Relaxed crystal structures

Tl4BS3Br (R3m), relaxed in r2SCAN:
{"group": "R3m", "cell": {"a": 8.657, "c": 12.136}, "sites": [["Tl", "3a", 0, 0, 0], ["Tl", "9b", 0.1523, 0.8477, 0.2792], ["B", "3a", 0, 0, 0.7618], ["S", "9b", 0.1218, 0.8782, 0.7664], ["Br", "3a", 0, 0, 0.4756]]}

Tl4BS3Br (Cm), relaxed in r2SCAN:
{"group": "Cm", "cell": {"a": 8.83, "b": 9.413, "c": 6.636, "beta": 110.1}, "sites": [["Tl", "2a", 0, 0, 0], ["Tl", "2a", 0.3448, 0, 0.8772], ["Tl", "4b", 0.1501, 0.2685, 0.4986], ["B", "2a", 0.7165, 0, 0.159], ["S", "2a", 0.8925, 0, 0.4049], ["S", "4b", 0.1283, 0.3323, 0.0333], ["Br", "2a", 0.3614, 0, 0.3862]]}

Tl4BS3Br (Cm), relaxed in PBEsol:
{"group": "Cm", "cell": {"a": 8.647, "b": 9.232, "c": 6.461, "beta": 110.04}, "sites": [["Tl", "2a", 0, 0, 0], ["Tl", "2a", 0.3437, 0, 0.8765], ["Tl", "4b", 0.1498, 0.2671, 0.5071], ["B", "2a", 0.7188, 0, 0.1627], ["S", "2a", 0.894, 0, 0.4199], ["S", "4b", 0.1301, 0.3293, 0.0316], ["Br", "2a", 0.3641, 0, 0.3873]]}

Tl4BS3I (Cm), relaxed in r2SCAN:
{"group": "Cm", "cell": {"a": 9.055, "b": 9.742, "c": 6.93, "beta": 114.75}, "sites": [["Tl", "2a", 0, 0, 0], ["Tl", "2a", 0.3316, 0, 0.854], ["Tl", "4b", 0.2153, 0.28, 0.4815], ["B", "2a", 0.7168, 0, 0.1342], ["S", "2a", 0.9101, 0, 0.3738], ["S", "4b", 0.1225, 0.3368, 0.0179], ["I", "2a", 0.391, 0, 0.3802]]}

Tl4BS3I (Cc), relaxed in r2SCAN:
{"group": "Cc", "cell": {"a": 12.948, "b": 10.071, "c": 8.923, "beta": 105.49}, "sites": [["Tl", "4a", 0, 0.0014, 0], ["Tl", "4a", 0.0011, 0.4311, 0.9277], ["Tl", "4a", 0.1879, 0.2926, 0.5547], ["Tl", "4a", 0.2606, 0.1627, 0.9604], ["B", "4a", 0.3218, 0.2928, 0.2912], ["S", "4a", 0.2614, 0.1322, 0.3142], ["S", "4a", 0.2729, 0.448, 0.3488], ["S", "4a", 0.4371, 0.2879, 0.2077], ["I", "4a", 0.4514, 0.2343, 0.7422]]}

Tl4BSe3Cl (R3m), relaxed in r2SCAN:
{"group": "R3m", "cell": {"a": 9.021, "c": 11.66}, "sites": [["Tl", "3a", 0, 0, 0], ["Tl", "9b", 0.1553, 0.8447, 0.2633], ["B", "3a", 0, 0, 0.7548], ["Se", "9b", 0.1254, 0.8746, 0.7617], ["Cl", "3a", 0, 0, 0.4534]]}

Tl4BSe3Br (R3m), relaxed in r2SCAN:
{"group": "R3m", "cell": {"a": 8.995, "c": 12.068}, "sites": [["Tl", "3a", 0, 0, 0], ["Tl", "9b", 0.1544, 0.8456, 0.2726], ["B", "3a", 0, 0, 0.7613], ["Se", "9b", 0.1259, 0.8741, 0.7678], ["Br", "3a", 0, 0, 0.4655]]}

Tl4BSe3Br (R3m), relaxed in PBEsol:
{"group": "R3m", "cell": {"a": 8.793, "c": 11.775}, "sites": [["Tl", "3a", 0, 0, 0], ["Tl", "9b", 0.152, 0.848, 0.2696], ["B", "3a", 0, 0, 0.7596], ["Se", "9b", 0.1287, 0.8713, 0.7669], ["Br", "3a", 0, 0, 0.467]]}

Tl8B2Se6BrCl (R3m), relaxed in r2SCAN:
{"group": "R3m", "cell": {"a": 9.017, "c": 23.681}, "sites": [["Tl", "3a", 0, 0, 0], ["Tl", "3a", 0, 0, 0.5], ["Tl", "9b", 0.8474, 0.1526, 0.135], ["Tl", "9b", 0.8421, 0.1579, 0.632], ["B", "3a", 0, 0, 0.3792], ["B", "3a", 0, 0, 0.8785], ["Se", "9b", 0.8745, 0.1255, 0.3824], ["Se", "9b", 0.8746, 0.1254, 0.8821], ["Cl", "3a", 0, 0, 0.2299], ["Br", "3a", 0, 0, 0.7283]]}

Tl4BSe2SCl (Cm), relaxed in r2SCAN:
{"group": "Cm", "cell": {"a": 9.153, "b": 9.005, "c": 6.527, "beta": 94.27}, "sites": [["Tl", "2a", 0, 0, 0], ["Tl", "2a", 0.4317, 0, 0.0655], ["Tl", "4b", 0.1835, 0.2324, 0.6007], ["B", "2a", 0.7727, 0, 0.289], ["S", "2a", 0.8761, 0, 0.5333], ["Se", "4b", 0.7216, 0.1877, 0.1434], ["Cl", "2a", 0.4533, 0, 0.5587]]}

Tl8B2Se6BrCl (Cm), relaxed in r2SCAN:
{"group": "Cm", "cell": {"a": 8.877, "b": 9.832, "c": 13.318, "beta": 110.12}, "sites": [["Tl", "2a", 0, 0, 0], ["Tl", "2a", -0.0127, 0, 0.4903], ["Tl", "2a", 0.3158, 0, 0.4043], ["Tl", "2a", 0.3198, 0, 0.9114], ["Tl", "4b", 0.1032, 0.2765, 0.2284], ["Tl", "4b", 0.1221, 0.2711, 0.73], ["B", "2a", 0.6949, 0, 0.0609], ["B", "2a", 0.693, 0, 0.5586], ["Se", "2a", 0.863, 0, 0.2025], ["Se", "2a", 0.8658, 0, 0.6983], ["Se", "4b", 0.6106, 0.1724, -0.0111], ["Se", "4b", 0.6074, 0.1724, 0.4871], ["Cl", "2a", 0.3414, 0, 0.1751], ["Br", "2a", 0.344, 0, 0.6732]]}

Tl8B2Se6BrCl (P1), relaxed in r2SCAN:
{"group": "P1", "cell": {"a": 7.935, "b": 8.428, "c": 8.72, "alpha": 76.57, "beta": 75.55, "gamma": 75.03}, "sites": [["Tl", "1a", 0, 0, 0], ["Tl", "1a", 0.0002, 0.0833, 0.5382], ["Tl", "1a", 0.0022, 0.5495, 0.639], ["Tl", "1a", 0.4788, 0.9285, 0.5519], ["Tl", "1a", 0.5005, 0.4933, 0.4949], ["Tl", "1a", 0.5069, 0.5949, 0.0404], ["Tl", "1a", 0.5142, 0.0769, 0.14], ["Tl", "1a", 0.9729, 0.4251, 0.0635], ["B", "1a", 0.0797, 0.648, 0.2736], ["B", "1a", 0.5725, 0.144, 0.7739], ["Se", "1a", 0.2062, 0.4106, 0.2904], ["Se", "1a", 0.2078, 0.8139, 0.2831], ["Se", "1a", 0.3242, 0.2048, 0.7499], ["Se", "1a", 0.6975, 0.3103, 0.7902], ["Se", "1a", 0.7024, 0.9088, 0.7875], ["Se", "1a", 0.8296, 0.7082, 0.2547], ["Br", "1a", 0.2292, 0.7049, 0.8116], ["Cl", "1a", 0.7332, 0.2071, 0.3163]]}

Tl8B2Se6BrCl (P3m1), relaxed in r2SCAN:
{"group": "P3m1", "cell": {"a": 8.915, "c": 8.307}, "sites": [["Cl", "1a", 0, 0, 0], ["Br", "1a", 0, 0, 0.4915], ["Tl", "3d", 0.1626, 0.8374, 0.2657], ["Tl", "3d", 0.842, 0.158, 0.7779], ["Tl", "1b", "1/3", "2/3", 0.8691], ["Tl", "1c", "2/3", "1/3", 0.3744], ["B", "1b", "1/3", "2/3", 0.5303], ["B", "1c", "2/3", "1/3", 0.0306], ["Se", "3d", 0.4605, 0.5395, 0.5369], ["Se", "3d", 0.5397, 0.4603, 0.036]]}

Tl8B2Se6BrCl (Amm2), relaxed in r2SCAN:
{"group": "Amm2", "cell": {"a": 8.213, "b": 10.278, "c": 13.285}, "sites": [["Tl", "4c", 0.2449, 0, 0], ["Tl", "4c", 0.2622, 0, 0.4006], ["Tl", "8f", 0.2521, 0.2344, 0.6967], ["B", "2a", 0, 0, 0.5907], ["B", "2b", 0.5, 0, 0.8046], ["Se", "2a", 0, 0, 0.7388], ["Se", "2b", 0.5, 0, 0.6562], ["Se", "4d", 0, 0.1642, 0.5136], ["Se", "4e", 0.5, 0.1643, 0.8814], ["Br", "2a", 0, 0, 0.2263], ["Cl", "2b", 0.5, 0, 0.1667]]}
